Relaxed point defects in Ru4SeS7 (R-3)

Each is one defect in a periodic cell, named by the atoms that it adds and removes. Nearby atoms may have rearranged, and its site needn't be the most stable one. Unless it was free, the lattice is the bulk crystal's, which may come from another functional.

One interstitial Ru atom (Ru33S56Se8, charge +2), loosely relaxed in r2SCAN:
97
Lattice="0 9.3018 6.5149 8.0556 -4.6509 6.5149 8.0556 4.6509 -6.5149" pbc="T T T"
Se 8.08 4.683 -5.325
Ru 6.037 3.5 -4.854
S 8.969 2.874 -2.895
S 6.033 4.789 -2.874
S 9.163 6.362 -2.876
S 4.043 2.321 -2.179
S 12.099 2.351 -2.169
S 8.091 9.328 -2.14
Ru 2.07 1.192 -1.655
Ru 10.109 1.215 -1.671
Ru 4.033 4.598 -1.659
Ru 12.078 4.614 -1.635
Ru 8.055 4.666 -1.626
Ru 6.104 8.204 -1.614
Ru 10.036 8.164 -1.638
S 6.923 2.977 -0.383
S 10.055 4.503 -0.39
S 7.157 6.457 -0.358
S 10.038 2.416 0.314
S 4.925 0.52 0.358
S 13.023 0.563 0.37
S 2.019 2.466 0.367
S 5.142 3.992 0.362
S 13.2 4.018 0.391
S 8.936 7.524 0.35
S 6.041 9.454 0.364
S 9.202 11.006 0.362
Se 8.064 -0.028 1.148
Se 4.024 6.956 1.173
Se 12.073 6.976 1.203
Ru 2.064 -1.164 1.649
Ru 4.028 2.324 1.632
Ru 8.024 2.333 1.624
Ru 12.075 2.3 1.622
Ru 6.069 5.786 1.647
Ru 9.973 5.757 1.635
Ru 4.032 9.331 1.648
Ru 8.052 9.352 1.614
S 7.989 4.624 2.146
S 10.851 3.801 2.679
S 10.075 9.328 2.833
S 2.922 0.641 2.893
S 10.989 0.575 2.867
S 6.032 2.196 2.883
S 14.114 2.237 2.903
S 3.117 4.13 2.89
S 6.937 7.614 2.866
S 7.146 11.137 2.882
S 8.991 -1.815 3.613
S 6.021 0.102 3.629
S 9.087 1.587 3.586
S 4.93 5.162 3.631
S 2.029 7.091 3.63
S 9.971 7.231 3.553
S 5.156 8.666 3.636
S 13.277 8.804 3.623
S 13.242 5.368 3.766
Ru 11.027 5.405 4.082
S 7.988 4.605 4.342
Ru 8.068 6.919 4.845
Ru 6.044 -3.415 4.857
Ru 8.044 -0.02 4.881
Ru 9.896 3.336 4.869
Ru 6.053 3.498 4.871
Ru 0.054 6.969 4.881
Ru 4.044 6.977 4.888
Ru 12.376 7.277 4.933
Ru 6.015 10.486 4.853
Se 12.088 2.299 5.325
Se 8.062 9.305 5.312
Se 4.012 2.32 5.36
S 10.065 -0.149 6.149
S 7.135 1.778 6.148
S 3.157 8.796 6.149
S 11.223 8.853 6.126
S 6.935 -1.651 6.182
S 2.92 5.309 6.153
S 6.049 6.836 6.15
S 14.232 6.959 6.194
S 10.836 5.032 6.306
S 8.882 2.778 6.93
S 6.045 4.776 6.883
S 9.162 6.318 6.872
Ru 8.055 4.654 8.145
Ru 10.137 8.099 8.125
Ru 8.055 -2.262 8.182
Ru 10.026 1.135 8.171
Ru 6.083 1.163 8.189
Ru 4.039 4.716 8.175
Ru 6.017 8.115 8.153
S 8.058 0.009 8.703
S 4.04 7.003 8.677
S 12.11 6.978 8.662
S 7.006 2.989 9.395
S 10.094 4.536 9.413
S 7.168 6.48 9.391
Se 8.086 4.69 11.858

One interstitial Ru atom (Ru33S56Se8, charge +4), loosely relaxed in r2SCAN:
97
Lattice="0 9.3018 6.5149 8.0556 -4.6509 6.5149 8.0556 4.6509 -6.5149" pbc="T T T"
Se 8.08 4.671 -5.321
Ru 6.034 3.477 -4.848
S 8.965 2.854 -2.895
S 6.031 4.785 -2.87
S 9.167 6.351 -2.884
S 4.034 2.324 -2.168
S 12.088 2.335 -2.167
S 8.108 9.317 -2.155
Ru 2.066 1.189 -1.651
Ru 6.003 1.181 -1.655
Ru 10.105 1.19 -1.657
Ru 4.028 4.604 -1.66
Ru 12.074 4.604 -1.64
Ru 8.049 4.656 -1.632
Ru 6.11 8.209 -1.621
Ru 10.039 8.159 -1.648
S 6.917 2.972 -0.379
S 10.054 4.487 -0.402
S 7.158 6.445 -0.369
S 10.034 2.434 0.333
S 8.93 7.51 0.323
S 4.914 0.511 0.362
S 12.995 0.556 0.389
S 2.015 2.464 0.364
S 5.14 3.988 0.358
S 13.204 4.015 0.377
S 6.05 9.422 0.378
S 9.217 10.983 0.375
Se 8.051 -0.025 1.164
Se 4.018 6.962 1.166
Se 12.074 6.962 1.182
Ru 4.023 2.319 1.622
Ru 8.022 2.337 1.631
Ru 12.077 2.33 1.64
Ru 6.058 5.788 1.637
Ru 9.959 5.757 1.63
Ru 8.052 9.323 1.624
Ru 2.061 -1.181 1.653
S 7.976 4.617 2.142
S 10.902 3.885 2.729
S 2.919 0.633 2.887
S 10.978 0.6 2.886
S 6.024 2.19 2.878
S 14.119 2.232 2.895
S 3.119 4.126 2.879
S 6.888 7.613 2.862
S 10.094 9.278 2.859
S 7.146 11.118 2.9
S 9.773 7.175 3.434
S 13.306 8.805 3.549
S 8.983 -1.817 3.628
S 6.018 0.102 3.628
S 9.1 1.616 3.594
S 4.921 5.156 3.622
S 2.029 7.09 3.62
S 5.131 8.669 3.644
S 13.326 5.393 3.755
Ru 11.103 5.592 4.129
S 7.979 4.614 4.334
Ru 9.95 3.428 4.849
Ru 8.032 6.92 4.841
Ru 6.029 -3.448 4.866
Ru 8.047 -0.013 4.878
Ru 6.053 3.491 4.864
Ru 0.054 6.956 4.881
Ru 4.033 6.973 4.885
Ru 12.514 7.347 5.002
Se 4.011 2.31 5.343
Se 12.096 2.312 5.322
Se 8.043 9.302 5.329
S 10.066 -0.147 6.146
S 7.149 1.786 6.128
S 2.918 5.299 6.146
S 6.934 -1.657 6.167
S 6.023 6.835 6.16
S 3.15 8.787 6.154
S 11.201 8.886 6.184
S 10.841 5.067 6.306
S 14.31 6.893 6.264
S 8.898 2.792 6.903
S 6.043 4.776 6.866
S 9.151 6.334 6.882
Ru 8.061 4.659 8.131
Ru 10.125 8.106 8.142
Ru 8.054 -2.273 8.173
Ru 10.029 1.137 8.158
Ru 6.105 1.167 8.178
Ru 4.034 4.691 8.18
Ru 12.082 4.688 8.161
Ru 6.008 8.105 8.163
S 8.073 0.001 8.686
S 4.032 6.99 8.684
S 12.1 6.979 8.683
S 7.03 2.985 9.363
S 10.087 4.541 9.414
S 7.169 6.476 9.394
Se 8.086 4.677 11.865

One interstitial Ru atom (Ru33S56Se8, charge -2), loosely relaxed in r2SCAN:
97
Lattice="0 9.3018 6.5149 8.0556 -4.6509 6.5149 8.0556 4.6509 -6.5149" pbc="T T T"
Se 8.071 4.676 -5.314
Ru 6.03 3.486 -4.861
S 8.992 2.883 -2.886
S 6.035 4.759 -2.866
S 9.144 6.373 -2.866
S 4.038 2.323 -2.167
S 12.09 2.35 -2.15
S 8.094 9.316 -2.117
Ru 2.067 1.191 -1.656
Ru 6.01 1.191 -1.658
Ru 10.104 1.225 -1.667
Ru 4.031 4.591 -1.655
Ru 12.082 4.614 -1.635
Ru 8.054 4.66 -1.632
Ru 6.128 8.182 -1.609
Ru 10.038 8.17 -1.636
S 6.949 2.973 -0.382
S 10.054 4.552 -0.379
S 7.132 6.443 -0.37
S 10.05 2.389 0.334
S 4.944 0.536 0.365
S 13.031 0.555 0.368
S 2.016 2.445 0.372
S 5.127 4.01 0.368
S 13.184 4.017 0.402
S 8.961 7.521 0.375
S 6.042 9.427 0.371
S 9.179 11.013 0.37
Se 8.06 -0.008 1.176
Se 4.02 6.962 1.181
Se 12.071 6.972 1.219
Ru 2.063 -1.159 1.645
Ru 4.029 2.329 1.626
Ru 8.022 2.347 1.632
Ru 12.101 2.272 1.6
Ru 6.066 5.796 1.649
Ru 9.975 5.811 1.619
Ru 8.046 9.346 1.609
S 8.005 4.645 2.132
S 10.831 3.783 2.66
S 10.064 9.315 2.837
S 2.946 0.633 2.888
S 11.014 0.569 2.851
S 6.034 2.237 2.873
S 14.103 2.256 2.89
S 3.098 4.12 2.884
S 6.964 7.609 2.875
S 7.128 11.121 2.875
S 9.006 -1.798 3.622
S 6.023 0.079 3.637
S 9.067 1.614 3.609
S 4.951 5.181 3.636
S 2.022 7.07 3.633
S 5.135 8.683 3.633
S 13.245 8.813 3.601
S 13.344 5.366 3.744
S 10.029 7.129 3.671
Ru 11.189 5.315 4.107
S 8.002 4.625 4.371
Ru 6.038 -3.423 4.856
Ru 8.04 -0.021 4.878
Ru 9.876 3.328 4.909
Ru 6.054 3.511 4.866
Ru 8.04 6.945 4.875
Ru 0.046 6.962 4.882
Ru 4.035 6.983 4.883
Ru 12.321 7.301 4.908
Se 12.077 2.294 5.3
Se 8.061 9.314 5.307
Se 4.02 2.323 5.353
S 10.063 -0.121 6.138
S 7.107 1.776 6.133
S 2.931 5.301 6.143
S 6.038 6.865 6.139
S 3.133 8.787 6.139
S 11.191 8.852 6.128
S 6.951 -1.667 6.169
S 10.861 5.036 6.239
S 14.195 6.962 6.175
S 8.89 2.793 6.933
S 6.04 4.764 6.891
S 9.106 6.359 6.9
Ru 10.127 8.104 8.133
Ru 8.055 -2.268 8.179
Ru 10.023 1.136 8.171
Ru 6.112 1.161 8.164
Ru 4.04 4.718 8.164
Ru 8.046 4.656 8.152
Ru 12.078 4.682 8.158
Ru 6.01 8.12 8.153
S 12.098 6.974 8.636
S 8.065 0.004 8.675
S 4.036 7.001 8.657
S 7.02 2.978 9.381
S 10.084 4.561 9.394
S 7.141 6.471 9.384
Se 8.08 4.682 11.841

One interstitial Ru atom (Ru33S56Se8, charge -4), loosely relaxed in r2SCAN:
97
Lattice="0 9.3018 6.5149 8.0556 -4.6509 6.5149 8.0556 4.6509 -6.5149" pbc="T T T"
Se 8.045 4.642 -5.345
S 8.974 2.863 -2.903
S 6.034 4.677 -2.878
S 9.148 6.344 -2.886
S 4.015 2.322 -2.157
S 8.078 9.257 -2.166
S 12.069 2.349 -2.144
Ru 6.189 7.905 -1.772
Ru 5.99 1.182 -1.649
Ru 10.08 1.245 -1.631
Ru 4.018 4.588 -1.643
Ru 8.072 4.627 -1.628
S 6.956 2.957 -0.375
S 10.073 4.548 -0.367
S 7.179 6.358 -0.377
S 4.929 0.536 0.367
S 12.975 0.582 0.387
S 2.018 2.434 0.365
S 10.058 2.468 0.378
S 5.124 4.008 0.375
S 13.192 4.011 0.367
S 9.011 7.501 0.392
S 9.12 10.982 0.361
S 6.16 8.925 0.666
Se 8.035 0.019 1.201
Se 4.011 6.954 1.209
Se 12.096 6.984 1.223
Ru 5.986 -1.173 1.65
Ru 4.026 2.326 1.626
Ru 12.077 2.318 1.62
Ru 14.047 -1.176 1.663
Ru 10.084 -1.147 1.665
Ru 8.049 2.382 1.653
Ru 6.087 5.763 1.653
Ru 10.037 5.803 1.651
Ru 8.123 9.305 1.679
S 8.059 4.659 2.149
S 14.122 2.148 2.815
S 2.937 0.616 2.871
S 10.994 0.622 2.879
S 6.048 2.256 2.877
S 3.083 4.115 2.87
S 11.111 4.104 2.851
S 7.012 7.546 2.915
S 10.075 9.273 2.881
S 7.107 11.088 2.851
S 13.157 5.035 3.519
S 8.981 -1.789 3.641
S 6.031 0.096 3.64
S 9.148 1.724 3.645
S 4.965 5.191 3.641
S 1.991 7.028 3.641
S 13.091 8.757 3.622
S 10.021 7.094 3.65
S 5.078 8.688 3.656
S 8.06 4.668 4.381
Ru 10.094 -3.46 4.866
Ru 5.989 -3.437 4.855
Ru 4.034 -0.036 4.87
Ru 8.057 0.009 4.884
Ru 1.989 3.502 4.861
Ru 6.083 3.526 4.869
Ru 10.029 3.524 4.865
Ru 8.025 6.944 4.884
Ru 4.015 6.976 4.888
Ru 11.883 7.311 4.876
Se 4.037 2.332 5.34
Se 12.095 2.288 5.307
Se 8.04 9.318 5.321
Ru 13.158 5.292 5.653
S 14.037 7.231 6.048
S 6.955 -1.682 6.132
S 10.068 -0.111 6.131
S 7.164 1.822 6.127
S 2.909 5.293 6.128
S 10.992 5.36 6.107
S 6.018 6.877 6.145
S 3.095 8.771 6.127
S 11.088 8.901 6.189
S 8.972 2.879 6.883
S 6.027 4.778 6.888
S 9.063 6.377 6.932
Ru 8.057 -2.301 8.132
Ru 6.11 1.133 8.126
Ru 10.03 1.128 8.141
Ru 4.016 4.722 8.149
Ru 2.039 8.121 8.142
Ru 8.022 4.665 8.152
Ru 12.034 4.697 8.22
S 8.075 -0.015 8.629
S 4.011 6.992 8.648
S 12.067 6.975 8.657
S 6.981 2.938 9.363
S 10.047 4.587 9.382
S 7.093 6.454 9.398
Ru 8.058 2.297 11.351
Se 8.05 4.661 11.804

One interstitial Ru atom (Ru33S56Se8, charge +3, atomic moments summing to 0.9 μB), loosely relaxed in r2SCAN:
97
Lattice="0 9.3018 6.5149 8.0556 -4.6509 6.5149 8.0556 4.6509 -6.5149" pbc="T T T"
Se 8.082 4.678 -5.322
Ru 6.041 3.486 -4.849
S 8.969 2.861 -2.894
S 6.034 4.788 -2.874
S 9.167 6.354 -2.88
S 4.038 2.326 -2.174
S 12.095 2.341 -2.166
S 8.104 9.324 -2.149
Ru 2.069 1.193 -1.656
Ru 6.006 1.184 -1.658
Ru 10.106 1.196 -1.662
Ru 4.034 4.605 -1.66
Ru 12.079 4.608 -1.635
Ru 8.053 4.66 -1.627
Ru 6.11 8.206 -1.624
Ru 10.038 8.159 -1.643
S 6.919 2.974 -0.38
S 10.056 4.492 -0.398
S 7.155 6.45 -0.365
S 10.035 2.425 0.324
S 8.931 7.514 0.333
S 4.918 0.517 0.362
S 13.015 0.554 0.379
S 2.019 2.465 0.365
S 5.14 3.989 0.36
S 13.206 4.014 0.383
S 6.047 9.441 0.369
S 9.214 10.993 0.372
Se 8.056 -0.027 1.159
Se 4.02 6.965 1.166
Se 12.072 6.966 1.194
Ru 4.025 2.322 1.631
Ru 8.023 2.334 1.629
Ru 12.076 2.31 1.626
Ru 6.06 5.787 1.641
Ru 9.962 5.756 1.629
Ru 8.052 9.335 1.616
Ru 2.063 -1.172 1.652
S 7.98 4.62 2.143
S 10.886 3.841 2.705
S 10.085 9.297 2.849
S 2.922 0.635 2.892
S 10.984 0.588 2.878
S 6.029 2.194 2.883
S 14.118 2.234 2.896
S 3.118 4.13 2.885
S 6.901 7.617 2.862
S 7.148 11.125 2.893
S 9.827 7.204 3.47
S 8.986 -1.814 3.621
S 6.022 0.102 3.629
S 9.096 1.607 3.594
S 4.923 5.16 3.627
S 2.032 7.091 3.62
S 5.138 8.67 3.638
S 13.295 8.787 3.602
S 13.288 5.375 3.756
Ru 11.059 5.512 4.086
S 7.981 4.612 4.338
Ru 8.032 6.922 4.842
Ru 6.037 -3.432 4.862
Ru 8.047 -0.014 4.882
Ru 9.929 3.393 4.856
Ru 6.052 3.495 4.87
Ru 0.065 6.962 4.881
Ru 4.036 6.976 4.888
Ru 12.444 7.287 4.987
Se 12.091 2.31 5.321
Se 8.047 9.304 5.322
Se 4.012 2.314 5.353
S 10.069 -0.147 6.146
S 7.144 1.785 6.138
S 6.938 -1.657 6.173
S 2.921 5.302 6.153
S 6.029 6.835 6.16
S 14.284 6.924 6.229
S 3.153 8.793 6.152
S 11.212 8.869 6.163
S 10.844 5.073 6.296
S 8.894 2.788 6.913
S 6.043 4.776 6.879
S 9.147 6.331 6.876
Ru 8.058 4.655 8.138
Ru 10.13 8.104 8.134
Ru 8.058 -2.264 8.177
Ru 10.03 1.136 8.16
Ru 6.096 1.165 8.185
Ru 4.035 4.695 8.183
Ru 12.082 4.69 8.159
Ru 6.01 8.109 8.161
S 8.068 0.007 8.693
S 4.035 6.991 8.684
S 12.106 6.981 8.673
S 7.024 2.984 9.385
S 10.091 4.541 9.411
S 7.167 6.477 9.394
Se 8.089 4.685 11.862

One interstitial Ru atom (Ru33S56Se8, charge +1, atomic moments summing to 0.9 μB), loosely relaxed in r2SCAN:
97
Lattice="0 9.3018 6.5149 8.0556 -4.6509 6.5149 8.0556 4.6509 -6.5149" pbc="T T T"
Se 8.076 4.68 -5.326
Ru 6.036 3.492 -4.857
S 8.971 2.871 -2.893
S 6.036 4.787 -2.877
S 9.165 6.362 -2.872
S 4.039 2.326 -2.181
S 12.095 2.349 -2.169
S 8.096 9.323 -2.135
Ru 2.07 1.193 -1.658
Ru 6.009 1.191 -1.661
Ru 10.107 1.215 -1.669
Ru 4.035 4.602 -1.662
Ru 12.081 4.614 -1.633
Ru 8.056 4.665 -1.627
Ru 6.12 8.195 -1.612
Ru 10.038 8.167 -1.636
S 6.927 2.98 -0.38
S 10.056 4.51 -0.382
S 7.158 6.458 -0.358
S 10.042 2.416 0.316
S 4.922 0.523 0.359
S 13.025 0.554 0.367
S 2.018 2.466 0.365
S 5.142 3.997 0.36
S 13.204 4.013 0.393
S 8.94 7.517 0.361
S 6.037 9.449 0.363
S 9.198 11.006 0.367
Se 8.059 -0.018 1.152
Se 4.022 6.963 1.171
Se 12.072 6.967 1.211
Ru 4.027 2.327 1.629
Ru 8.021 2.337 1.631
Ru 12.086 2.282 1.607
Ru 6.068 5.79 1.648
Ru 9.973 5.772 1.635
Ru 8.047 9.346 1.61
Ru 2.062 -1.16 1.65
Ru 0.003 2.387 1.668
S 7.997 4.634 2.152
S 10.856 3.791 2.67
S 10.066 9.311 2.838
S 2.926 0.641 2.895
S 10.991 0.577 2.86
S 6.032 2.204 2.883
S 14.111 2.236 2.9
S 3.117 4.131 2.891
S 6.939 7.617 2.873
S 7.145 11.132 2.882
S 8.988 -1.812 3.613
S 6.022 0.103 3.629
S 9.087 1.6 3.593
S 4.93 5.166 3.632
S 2.023 7.091 3.625
S 9.992 7.172 3.625
S 5.15 8.674 3.63
S 13.265 8.803 3.614
S 13.301 5.368 3.746
Ru 11.116 5.356 4.091
S 7.99 4.613 4.351
Ru 6.042 -3.421 4.854
Ru 8.046 -0.019 4.877
Ru 9.887 3.335 4.886
Ru 6.052 3.502 4.87
Ru 8.042 6.933 4.864
Ru 0.054 6.967 4.88
Ru 4.036 6.981 4.881
Ru 12.359 7.287 4.927
Se 12.087 2.299 5.325
Se 8.056 9.31 5.313
Se 4.014 2.321 5.366
S 10.068 -0.145 6.143
S 7.129 1.781 6.141
S 6.038 6.842 6.147
S 3.153 8.795 6.147
S 11.215 8.85 6.124
S 6.937 -1.655 6.178
S 2.918 5.311 6.154
S 14.222 6.955 6.188
S 10.828 5.046 6.279
S 8.879 2.783 6.928
S 6.037 4.779 6.886
S 9.132 6.343 6.88
Ru 8.05 4.656 8.145
Ru 10.129 8.104 8.13
Ru 10.028 1.133 8.168
Ru 6.107 1.165 8.174
Ru 4.036 4.711 8.173
Ru 12.077 4.686 8.16
Ru 6.011 8.117 8.154
S 8.065 0.008 8.695
S 4.035 6.998 8.676
S 12.103 6.98 8.655
S 7.01 2.989 9.39
S 10.088 4.543 9.405
S 7.161 6.48 9.389
Se 8.084 4.687 11.854

One interstitial Ru atom (Ru33S56Se8, charge +5, atomic moments summing to 1 μB), relaxed in r2SCAN:
97
Lattice="0 9.3018 6.5149 8.0556 -4.6509 6.5149 8.0556 4.6509 -6.5149" pbc="T T T"
Se 8.079 4.671 -5.326
S 8.959 2.854 -2.901
S 6.036 4.784 -2.875
S 9.171 6.348 -2.885
S 4.03 2.325 -2.177
S 12.083 2.336 -2.167
S 8.121 9.312 -2.157
Ru 2.066 1.193 -1.656
Ru 10.096 1.189 -1.658
Ru 12.074 4.606 -1.636
Ru 8.048 4.654 -1.635
Ru 6.112 8.204 -1.625
Ru 10.043 8.152 -1.644
S 6.914 2.971 -0.38
S 10.052 4.491 -0.403
S 7.165 6.439 -0.367
S 10.026 2.444 0.334
S 8.935 7.502 0.328
S 4.907 0.511 0.362
S 12.987 0.564 0.384
S 2.017 2.464 0.362
S 5.139 3.984 0.353
S 13.207 4.016 0.376
S 6.058 9.413 0.375
S 9.23 10.977 0.379
Se 8.042 -0.022 1.163
Se 4.021 6.964 1.16
Se 12.078 6.962 1.189
Ru 4.022 2.32 1.622
Ru 8.021 2.338 1.632
Ru 12.074 2.335 1.638
Ru 6.057 5.787 1.635
Ru 8.059 9.31 1.628
Ru 6.02 12.774 1.643
Ru 2.058 -1.182 1.654
Ru 9.962 5.753 1.655
Ru 12.086 9.337 1.673
S 7.971 4.613 2.145
S 10.912 3.891 2.731
S 2.918 0.634 2.887
S 10.971 0.603 2.883
S 6.021 2.188 2.881
S 14.12 2.23 2.885
S 3.122 4.125 2.882
S 6.881 7.61 2.862
S 10.097 9.274 2.864
S 7.14 11.113 2.898
S 9.757 7.167 3.451
S 8.976 -1.817 3.627
S 6.016 0.103 3.628
S 9.102 1.619 3.595
S 4.921 5.154 3.621
S 2.034 7.093 3.61
S 5.123 8.667 3.639
S 13.302 8.796 3.556
S 13.36 5.393 3.763
Ru 11.145 5.608 4.126
S 7.976 4.616 4.335
Ru 12.084 -0.047 4.844
Ru 9.954 3.442 4.843
Ru 8.021 6.921 4.847
Ru 6.022 -3.456 4.871
Ru 8.047 -0.012 4.88
Ru 6.054 3.49 4.869
Ru 0.066 6.951 4.884
Ru 4.031 6.974 4.881
Ru 5.992 10.483 4.853
Ru 12.531 7.357 5.061
Se 4.014 2.308 5.348
Se 12.097 2.312 5.318
Se 8.031 9.305 5.328
S 10.068 -0.146 6.144
S 7.153 1.786 6.126
S 2.923 5.296 6.145
S 6.937 -1.657 6.166
S 6.011 6.835 6.163
S 3.148 8.787 6.153
S 11.174 8.905 6.192
S 10.822 5.075 6.297
S 14.354 6.877 6.255
S 8.899 2.792 6.9
S 6.042 4.776 6.869
S 9.135 6.339 6.887
Ru 8.058 4.657 8.134
Ru 12.084 4.695 8.145
Ru 10.113 8.109 8.137
Ru 8.055 -2.271 8.17
Ru 10.035 1.138 8.153
Ru 6.113 1.171 8.185
Ru 6.004 8.106 8.163
S 8.082 0.002 8.685
S 4.03 6.989 8.688
S 12.087 6.98 8.675
S 7.034 2.986 9.366
S 10.088 4.543 9.41
S 7.163 6.478 9.394
Se 8.089 4.678 11.862

One interstitial Ru atom (Ru33S56Se8, charge -3, atomic moments summing to 0.9 μB), loosely relaxed in r2SCAN:
97
Lattice="0 9.3018 6.5149 8.0556 -4.6509 6.5149 8.0556 4.6509 -6.5149" pbc="T T T"
Se 8.05 4.648 -5.344
S 8.972 2.861 -2.907
S 6.033 4.688 -2.873
S 9.151 6.342 -2.883
S 4.018 2.321 -2.167
S 8.081 9.261 -2.154
S 12.069 2.352 -2.148
Ru 5.989 1.182 -1.656
Ru 6.183 7.912 -1.726
Ru 10.081 1.241 -1.633
Ru 4.02 4.587 -1.646
Ru 8.071 4.626 -1.626
S 6.953 2.955 -0.374
S 10.076 4.544 -0.366
S 7.189 6.345 -0.359
S 4.924 0.536 0.363
S 12.978 0.587 0.387
S 2.021 2.438 0.365
S 10.058 2.469 0.378
S 5.124 4.002 0.375
S 13.195 4.011 0.364
S 9.015 7.494 0.391
S 9.133 10.983 0.356
S 6.176 8.933 0.615
Se 8.034 0.018 1.196
Se 4.009 6.948 1.211
Se 12.096 6.984 1.219
Ru 5.984 -1.171 1.648
Ru 4.026 2.324 1.631
Ru 12.077 2.32 1.621
Ru 10.086 -1.151 1.659
Ru 14.05 -1.165 1.656
Ru 8.05 2.379 1.652
Ru 6.088 5.761 1.655
Ru 10.042 5.8 1.658
Ru 8.124 9.293 1.666
S 8.06 4.655 2.155
S 14.121 2.147 2.82
S 7.11 11.09 2.847
S 2.933 0.618 2.873
S 10.993 0.622 2.878
S 6.049 2.249 2.88
S 3.086 4.116 2.872
S 11.109 4.098 2.857
S 7.003 7.547 2.91
S 10.073 9.266 2.88
S 13.173 4.987 3.52
S 8.981 -1.788 3.638
S 6.03 0.102 3.639
S 9.147 1.718 3.642
S 4.961 5.184 3.64
S 1.994 7.033 3.639
S 10.008 7.105 3.648
S 5.087 8.686 3.643
S 13.106 8.778 3.615
S 8.056 4.663 4.381
Ru 10.098 -3.458 4.862
Ru 5.992 -3.431 4.854
Ru 4.035 -0.035 4.87
Ru 8.057 0.009 4.884
Ru 1.99 3.501 4.864
Ru 6.081 3.525 4.874
Ru 10.026 3.519 4.863
Ru 8.023 6.945 4.884
Ru 4.017 6.976 4.883
Ru 11.89 7.323 4.872
Se 4.037 2.33 5.339
Se 12.091 2.28 5.317
Se 8.037 9.319 5.322
Ru 13.117 5.331 5.651
S 14.054 7.247 6.045
S 6.957 -1.676 6.135
S 10.067 -0.114 6.135
S 7.163 1.82 6.132
S 2.907 5.296 6.128
S 10.954 5.341 6.107
S 6.016 6.875 6.145
S 3.103 8.774 6.127
S 11.091 8.905 6.189
S 8.964 2.872 6.884
S 6.027 4.782 6.888
S 9.062 6.375 6.928
Ru 8.058 -2.299 8.137
Ru 6.103 1.13 8.138
Ru 10.024 1.127 8.147
Ru 2.042 8.12 8.142
Ru 4.016 4.723 8.152
Ru 8.019 4.665 8.157
Ru 12.031 4.688 8.203
S 8.071 -0.018 8.643
S 4.011 6.994 8.65
S 12.068 6.975 8.654
S 6.977 2.937 9.373
S 10.054 4.582 9.382
S 7.097 6.463 9.397
Ru 8.058 2.308 11.349
Se 8.054 4.672 11.808

One interstitial Se atom (Ru32S56Se9, charge +2), loosely relaxed in r2SCAN:
97
Lattice="0 9.3018 6.5149 8.0556 -4.6509 6.5149 8.0556 4.6509 -6.5149" pbc="T T T"
Se 8.058 4.645 -5.357
S 5.935 4.978 -2.917
S 9.164 6.354 -2.901
S 7.131 2.836 -2.843
S 9.25 2.9 -2.833
S 3.982 2.331 -2.158
S 12.102 2.298 -2.175
S 8.053 9.28 -2.2
Ru 12.083 4.584 -1.665
Ru 8.043 11.559 -1.66
Ru 5.981 1.188 -1.597
Ru 8.107 4.74 -1.577
S 10.084 4.51 -0.356
S 7.15 6.456 -0.368
S 6.918 2.995 -0.207
S 5.995 9.315 0.227
S 12.954 0.524 0.327
S 13.193 3.992 0.34
S 9.003 7.409 0.303
S 9.183 10.925 0.347
S 4.898 0.484 0.388
S 2.003 2.441 0.356
S 10.05 2.433 0.362
S 5.104 4.002 0.374
Se 8.031 -0.01 1.174
Se 12.078 6.95 1.161
Se 4.009 6.95 1.17
Ru 8.121 9.132 1.534
Ru 14.017 -1.135 1.627
Ru 4.014 2.307 1.621
Ru 12.052 2.329 1.594
Ru 10.036 5.749 1.636
Ru 6.068 5.772 1.65
Ru 12.073 9.315 1.636
Ru 8.037 2.352 1.677
S 8.05 4.632 2.179
Se 6.571 10.489 2.459
S 14.067 2.291 2.809
S 2.931 0.616 2.864
S 10.941 0.631 2.872
S 6.041 2.193 2.893
S 3.103 4.118 2.865
S 11.149 4.115 2.878
S 6.976 7.497 2.866
S 10.076 9.145 2.859
S 8.947 -1.825 3.624
S 6.022 0.09 3.622
S 9.155 1.678 3.642
S 4.934 5.136 3.624
S 12.983 5.159 3.599
S 1.988 7.056 3.618
S 10.055 7.058 3.618
S 13.183 8.652 3.613
S 5.044 8.585 3.659
S 8.046 4.631 4.353
Ru 1.978 3.477 4.831
Ru 14.111 3.51 4.816
Ru 8.045 -0.021 4.875
Ru 12.057 -0.026 4.854
Ru 6.069 3.489 4.859
Ru 10.018 3.496 4.863
Ru 4.014 6.939 4.88
Ru 8.046 6.912 4.853
Ru 12.072 6.959 4.872
Ru 10.117 10.448 4.862
Ru 2.037 10.464 4.858
Ru 14.055 10.463 4.853
Se 4.025 2.301 5.317
Se 12.06 2.33 5.324
Se 8.052 9.283 5.326
S 6.927 -1.692 6.13
S 10.051 -0.153 6.14
S 7.16 1.791 6.141
S 2.902 5.265 6.135
S 10.939 5.284 6.138
S 6.033 6.811 6.142
S 14.077 6.828 6.094
S 11.174 8.743 6.141
S 3.12 8.755 6.122
S 8.932 2.826 6.872
S 6.034 4.761 6.872
S 9.155 6.31 6.879
Ru 8.044 -2.295 8.138
Ru 6.07 1.125 8.145
Ru 10.023 1.12 8.149
Ru 8.043 4.633 8.138
Ru 12.026 4.655 8.147
Ru 2.062 8.091 8.139
Ru 5.992 8.096 8.151
Ru 10.072 8.112 8.159
S 8.047 -0.01 8.657
S 4.033 6.94 8.658
S 11.996 6.986 8.655
S 6.937 2.932 9.386
S 10.054 4.519 9.387
S 7.132 6.438 9.389
Se 8.044 4.622 11.833
